Relaxed surfaces of YVO4 (Cmc21)

Miller indices refer to the conventional cell with roughly a = 3.7 Å, b = 13.8 Å, c = 5.3 Å. A slab's termination, or an adsorbate's site, needn't be the most stable one. Unless it was free, the lattice is the bulk crystal's, which may come from another functional.

A (111) slab (32 O, 8 V and 8 Y atoms), relaxed in r2SCAN with the first 20 atoms held:
48
Lattice="6.5942 0 0 0.9974 7.0616 0 0 0 26.5195" pbc="T T F"
O 3.696 2.687 11.025
V 4.71 0.97 11.332
O 6.993 3.937 11.3
O 6.187 6.387 11.294
Y 1.663 2.033 11.734
Y 4.96 4.234 12.217
O 5.882 1.726 12.288
V 1.413 5.367 12.297
O 3.393 0.709 12.61
O 2.585 4.28 12.849
O 1.893 6.877 12.952
O 6.69 5.069 13.567
O 1.701 2.038 13.984
V 2.715 0.321 14.29
O 4.999 3.287 14.258
O 4.193 5.737 14.253
Y 6.262 1.383 14.692
O 3.888 1.076 15.247
Y 2.965 3.585 15.175
V 6.013 4.718 15.256
O 5.44 2.51 7.418
O 5.476 6.123 7.913
O 0.448 0.191 7.955
O 2.92 4.966 8.248
V 6.601 1.714 8.369
O 1.352 2.804 8.831
Y 3.707 2.858 8.844
V 4.195 5.961 8.938
Y 7.279 5.093 9.196
O 3.088 0.481 9.76
O 5.617 1.545 9.792
O 4.907 4.644 9.85
O 2.07 5.747 10.719
O 1.552 0.089 15.721
O 0.678 3.718 15.847
O 6.316 6.195 16.045
O 4.678 4.278 16.618
O 5.991 1.53 16.825
Y 2.853 0.359 17.515
O 2.728 2.773 17.636
V 7.143 6.955 17.86
Y 0.456 2.975 18.024
O 0.898 5.308 18.078
V 3.997 3.956 18.192
O 0.951 0.771 18.601
O 4.746 0.151 18.709
O 3.505 5.439 18.692
O 5.179 3.345 19.185
